Relaxed surfaces of Ti3Ta4Mg2N9 (R-3m)

Miller indices refer to the conventional cell with roughly a = 3.0 Å, c = 69.4 Å. A slab's termination, or an adsorbate's site, needn't be the most stable one. Unless it was free, the lattice is the bulk crystal's, which may come from another functional.

A (0001) slab (8 Mg, 36 N, 16 Ta and 12 Ti atoms), relaxed in r2SCAN with the first 40 atoms held:
72
Lattice="3.0063 0 0 0 10.4105 0 0 0 36.7759" pbc="T T F"
Ta 1.503 0.856 12.595
Ta 0 3.459 12.595
Ta 1.503 6.062 12.594
Ta 0 8.664 12.595
N 1.503 2.592 13.978
N 0 5.195 13.977
N 1.503 7.797 13.978
N 0 10.4 13.978
Ti 0 1.724 15.114
Ti 1.503 4.327 15.111
Ti 0 6.929 15.113
Ti 1.503 9.533 15.11
N 1.503 0.859 16.383
N 0 3.462 16.385
N 1.503 6.064 16.382
N 0 8.668 16.385
Ta 1.503 2.595 17.739
Ta 0 5.196 17.736
Ta 1.503 7.8 17.739
Ta 0 10.401 17.736
N 1.503 0.858 19.079
N 0 3.458 19.089
N 1.503 6.064 19.078
N 0 8.663 19.089
Ti 1.503 4.341 20.345
Ti 1.503 9.545 20.345
Ti 0 1.693 20.351
Ti 0 6.897 20.35
N 1.503 2.576 21.607
N 0 5.174 21.617
N 1.503 7.781 21.606
N 0 10.38 21.616
Ta 1.503 0.837 22.959
Ta 0 3.439 22.956
Ta 1.503 6.043 22.96
Ta 0 8.644 22.956
N 1.503 2.57 24.31
N 0 5.174 24.313
N 1.503 7.776 24.31
N 0 10.379 24.312
Mg 1.503 2.592 7.74
Mg 0 5.194 7.739
Mg 1.503 7.797 7.739
Mg 0 10.399 7.739
N 1.503 0.856 8.642
N 0 3.459 8.642
N 1.503 6.062 8.641
N 0 8.664 8.642
Mg 0 1.724 9.876
Mg 1.503 4.326 9.876
Mg 0 6.929 9.876
Mg 1.503 9.532 9.876
N 1.503 2.592 11.346
N 0 5.194 11.345
N 1.503 7.797 11.346
N 0 10.4 11.345
Ti 0 1.704 25.619
Ti 1.503 4.307 25.617
Ti 0 6.909 25.619
Ti 1.503 9.512 25.617
N 1.503 0.836 26.716
N 0 3.439 26.716
N 1.503 6.041 26.717
N 0 8.644 26.716
Ta 1.503 2.571 28.231
Ta 0 5.175 28.23
Ta 1.503 7.777 28.231
Ta 0 10.38 28.23
N 1.503 0.837 29.244
N 0 3.439 29.244
N 1.503 6.042 29.244
N 0 8.645 29.244

A (10-11) slab (8 Mg, 36 N, 16 Ta and 12 Ti atoms, net moment 1.4 μB), relaxed in r2SCAN with the first 30 atoms held:
72
Lattice="3.0063 0 0 -1.5032 23.4368 0 0 0 26.7356" pbc="T T F"
N 0 4.422 11.258
N 0 1.728 11.359
Ta 1.503 21.287 11.485
N 1.503 17.531 11.628
N 1.503 14.925 11.727
Mg 1.503 11.008 11.875
Ti 1.503 5.723 12.074
Ti 1.503 0.489 12.242
Ti 0 18.696 12.452
Mg 0 13.414 12.651
N 0 9.497 12.8
N 0 6.891 12.898
Ta 0 3.132 13.043
N 1.503 22.704 13.171
N 1.503 20.002 13.268
Ta 1.503 16.215 13.415
N 1.503 12.26 13.564
Ta 1.503 8.306 13.712
N 1.503 4.518 13.859
N 1.503 1.816 13.957
Ta 0 21.388 14.084
N 0 17.63 14.229
N 0 15.024 14.327
Mg 0 11.107 14.476
Ti 0 5.825 14.675
Ti 0 0.595 14.887
Ti 1.503 18.797 15.054
Mg 1.503 13.513 15.252
N 1.503 9.596 15.401
N 1.503 6.99 15.499
Mg 0 13.076 7.559
Ta 0 2.89 8.078
N 1.503 12.063 8.267
Ta 1.503 16.169 8.365
N 1.503 4.288 8.659
N 1.503 1.553 8.777
N 0 14.862 8.987
N 0 17.519 8.957
Mg 0 10.941 9.235
Ti 0 5.502 9.581
Ti 0 0.417 9.795
Mg 1.503 13.287 10.047
Ti 1.503 18.613 9.951
N 1.503 6.759 10.247
N 1.503 9.425 10.252
Ta 1.503 3.012 10.501
N 0 22.612 10.578
N 0 19.898 10.697
Ta 0 16.141 10.83
Ta 0 8.288 10.998
N 0 12.174 10.95
Ta 1.503 3.212 15.689
N 0 22.824 15.753
N 0 20.138 15.867
Ta 0 16.201 16.137
N 0 12.29 16.207
Ta 0 8.38 16.286
N 0 4.619 16.447
N 0 1.904 16.572
Ta 1.503 21.536 16.627
N 1.503 15.178 16.753
N 1.503 17.834 16.883
Mg 1.503 11.157 17.063
Ti 1.503 5.905 17.181
Ti 1.503 0.674 17.346
Ti 0 19.067 17.549
N 0 9.69 18.081
N 0 7.025 18.166
N 1.503 22.989 18.358
N 1.503 20.262 18.474
Ta 1.503 8.41 18.715
Ta 0 21.654 19.058

A (0 1 -1 11) slab (16 Mg, 72 N, 32 Ta and 24 Ti atoms, net moment 2.4 μB), relaxed in r2SCAN with the first 91 atoms held:
144
Lattice="3.0063 0 0 -1.5032 25.2821 0 0 0 35.7886" pbc="T T F"
N 1.503 19.013 11.868
Mg 0 17.586 12.224
N 1.503 24.613 12.272
N 1.503 1.886 12.372
N 1.503 15.829 12.445
Ta 0 8.947 12.459
Ti 1.503 11.707 12.641
N 1.503 7.372 12.75
Ta 0 14.368 12.787
Ti 0 5.876 13.095
N 1.503 4.383 13.388
Ta 1.503 22.678 13.359
Ti 1.503 0.054 13.502
Ta 0 2.813 13.687
N 0 21.218 13.7
N 1.503 9.875 13.773
N 0 12.432 13.873
Mg 1.503 19.46 13.922
N 0 18.033 14.278
Mg 1.503 16.606 14.635
N 0 23.633 14.684
N 0 0.909 14.784
Ta 1.503 7.971 14.87
N 0 14.848 14.856
Ti 0 10.73 15.054
N 0 6.4 15.168
Ta 1.503 13.387 15.197
Ti 1.503 4.908 15.461
N 0 3.412 15.807
Ta 0 21.698 15.77
Ti 1.503 24.359 15.915
Ta 1.503 1.836 16.098
N 1.503 20.237 16.111
N 0 8.897 16.184
N 1.503 11.453 16.285
Mg 0 18.48 16.333
N 1.503 17.053 16.689
Mg 0 15.626 17.046
N 1.503 22.653 17.094
N 0 25.208 17.194
Ta 0 6.987 17.281
N 1.503 13.869 17.267
Ti 1.503 9.748 17.464
N 1.503 5.412 17.572
Ta 0 12.407 17.608
Ti 0 3.916 17.916
N 1.503 2.423 18.211
Ta 1.503 20.718 18.181
Ti 0 23.375 18.324
Ta 0 0.853 18.509
N 0 19.257 18.522
N 1.503 7.914 18.595
N 0 10.472 18.695
Mg 1.503 17.499 18.744
N 0 16.072 19.1
Mg 1.503 14.646 19.457
N 0 21.673 19.505
N 1.503 24.23 19.605
Ta 1.503 6.01 19.692
N 0 12.888 19.678
Ti 0 8.769 19.877
N 0 4.439 19.99
Ta 1.503 11.427 20.019
Ti 1.503 2.946 20.284
N 0 1.451 20.629
Ta 0 19.737 20.592
Ti 1.503 22.397 20.737
N 1.503 18.276 20.933
Ta 0 25.157 20.919
N 0 6.936 21.006
N 1.503 9.492 21.107
Mg 0 16.519 21.154
N 1.503 15.092 21.511
Mg 0 13.665 21.868
N 1.503 20.692 21.916
N 0 23.247 22.016
Ta 0 5.026 22.103
N 1.503 11.908 22.089
Ti 1.503 7.786 22.285
N 1.503 3.451 22.394
Ta 0 10.446 22.43
Ti 0 1.954 22.739
N 1.503 0.462 23.032
Ta 1.503 18.757 23.003
Ti 0 21.415 23.146
N 0 17.296 23.344
Ta 1.503 24.174 23.33
N 1.503 5.953 23.416
N 0 8.511 23.517
Mg 1.503 15.538 23.565
N 0 14.112 23.922
N 0 1.134 7.648
Ta 0 10.755 7.845
N 1.503 9.239 7.966
Ti 0 7.76 8.405
Ti 1.503 1.959 8.523
N 1.503 6.33 8.484
N 0 23.238 8.706
Ta 1.503 24.639 8.672
N 1.503 11.794 8.916
Ta 0 4.855 9.017
Mg 1.503 21.447 9.036
N 0 20.062 9.331
Mg 1.503 18.68 9.74
N 1.503 0.343 9.861
N 0 2.896 9.957
N 0 16.666 9.974
Ta 1.503 9.893 10.12
Ti 0 12.735 10.088
N 0 8.323 10.37
Ta 1.503 15.464 10.411
Ti 1.503 6.813 10.635
N 0 5.348 11.048
Ta 0 23.664 10.977
Ti 0 1.136 11.066
Ta 1.503 3.774 11.304
N 1.503 22.195 11.27
N 0 10.876 11.375
N 1.503 13.427 11.447
Mg 0 20.443 11.468
Mg 1.503 12.683 24.32
N 0 19.699 24.36
N 1.503 22.276 24.384
N 0 10.934 24.514
Ta 1.503 3.967 24.552
Ti 0 6.71 24.669
N 0 2.398 24.824
Ta 1.503 9.47 24.815
Ti 1.503 0.95 25.007
Ta 0 17.703 25.362
N 1.503 24.769 25.501
Ta 0 23.219 25.61
N 0 4.958 25.761
N 1.503 16.525 25.814
Ti 1.503 20.62 25.755
N 1.503 7.544 25.878
Mg 0 14.426 26.049
N 1.503 13.063 26.461
N 0 21.479 26.625
Mg 0 11.676 26.757
Ti 1.503 5.967 27.104
Ta 0 8.491 27.109
N 1.503 9.897 27.072
N 0 6.668 28.077

A (1 0 -1 13) slab (16 Mg, 72 N, 32 Ta and 24 Ti atoms, net moment 4 μB), relaxed in r2SCAN with the first 77 atoms held:
144
Lattice="3.0063 0 0 -1.5032 26.0027 0 0 0 33.9526" pbc="T T F"
N 1.503 5.103 11.883
N 1.503 16.591 12.139
N 0 2.265 12.288
N 0 13.94 12.438
N 0 25.429 12.694
Ta 1.503 6.96 12.914
N 0 8.582 13.094
Ta 1.503 18.565 13.116
Mg 0 4.088 13.335
N 0 20.162 13.31
Ti 1.503 9.979 13.383
Ti 0 15.844 13.48
Ti 1.503 21.681 13.538
Mg 1.503 1.572 13.586
N 0 11.503 13.608
Ta 1.503 13.1 13.802
N 0 23.08 13.827
Ta 1.503 24.703 14.006
N 0 6.233 14.227
N 0 17.733 14.481
N 1.503 3.395 14.632
N 1.503 15.06 14.783
N 0 0.558 15.038
Ta 0 8.091 15.259
N 1.503 9.714 15.438
Ta 0 19.694 15.463
Mg 1.503 5.219 15.679
Ti 0 11.113 15.727
N 1.503 21.29 15.657
Ti 1.503 16.95 15.785
Mg 0 2.703 15.93
Ti 0 22.814 15.882
N 1.503 12.632 15.954
Ta 0 14.228 16.149
N 1.503 24.211 16.171
Ta 0 25.833 16.351
N 1.503 7.364 16.571
N 1.503 18.853 16.826
N 0 4.526 16.976
N 0 16.202 17.126
N 1.503 1.688 17.382
Ta 1.503 9.221 17.603
N 0 10.844 17.782
Ta 1.503 20.826 17.805
Mg 0 6.349 18.023
N 0 22.423 17.999
Ti 1.503 12.241 18.071
Ti 0 18.105 18.167
Ti 1.503 23.941 18.227
Mg 1.503 3.834 18.274
N 0 13.765 18.296
Ta 1.503 15.362 18.49
N 0 25.341 18.515
Ta 0 0.961 18.694
N 0 8.495 18.915
N 0 19.994 19.17
N 1.503 5.657 19.321
N 1.503 17.323 19.471
N 0 2.82 19.726
Ta 0 10.353 19.947
N 1.503 11.976 20.127
Ta 0 21.955 20.152
N 1.503 23.551 20.345
Mg 1.503 7.48 20.367
Ti 0 13.375 20.415
Ti 1.503 19.212 20.474
Mg 0 4.965 20.618
N 1.503 14.894 20.642
Ti 0 25.076 20.57
Ta 0 16.49 20.837
N 0 0.471 20.859
Ta 1.503 2.093 21.039
N 1.503 9.626 21.259
N 1.503 21.114 21.515
N 0 6.788 21.665
N 0 18.464 21.815
N 1.503 3.95 22.07
N 1.503 14.456 7.675
N 0 23.243 8.173
Ta 1.503 4.971 8.306
N 0 6.433 8.334
Ti 0 13.695 8.596
Ta 1.503 16.28 8.594
N 0 17.829 8.583
Mg 0 1.956 8.793
Ti 1.503 7.879 8.762
N 0 9.349 8.831
Ti 1.503 19.29 8.981
N 0 20.72 9.09
Mg 0 25.09 9.106
Ta 1.503 10.867 9.24
Ta 1.503 22.458 9.159
N 0 3.982 9.397
N 1.503 1.022 9.664
N 0 15.422 9.856
N 1.503 12.845 10.081
N 1.503 24.286 10.354
Ta 0 5.899 10.584
N 1.503 7.487 10.741
Ta 0 17.417 10.819
Ti 0 8.961 10.972
N 1.503 19.012 10.966
Mg 1.503 3.005 11.07
Ti 1.503 14.646 11.089
Mg 0 0.464 11.226
Ti 0 20.584 11.163
N 1.503 10.441 11.306
Ta 0 12.021 11.481
N 1.503 21.95 11.453
Ta 0 23.537 11.691
Ta 1.503 11.495 22.298
N 0 13.105 22.495
Ta 1.503 23.029 22.469
N 0 24.607 22.645
Mg 0 8.621 22.774
Ti 1.503 14.459 22.781
Mg 1.503 6.107 22.934
Ti 0 20.409 22.864
Ti 0 0.087 22.977
N 0 16.046 22.981
Ta 1.503 17.639 23.133
N 1.503 1.564 23.215
Ta 0 3.153 23.366
N 0 10.806 23.631
N 0 22.203 23.87
N 1.503 7.935 24.098
N 1.503 19.633 24.095
N 0 5.066 24.649
Ta 0 24.178 24.711
Ta 0 12.569 24.82
N 1.503 14.362 24.835
Ti 0 15.77 24.961
N 1.503 25.682 25.123
Ti 1.503 1.133 25.188
Mg 0 7.174 25.227
Mg 1.503 9.817 25.273
N 1.503 17.228 25.365
Ta 0 18.778 25.357
Ti 1.503 21.361 25.356
N 0 2.578 25.62
Ta 1.503 4.04 25.652
N 1.503 11.88 25.811
N 0 20.598 26.277
N 0 8.806 26.367
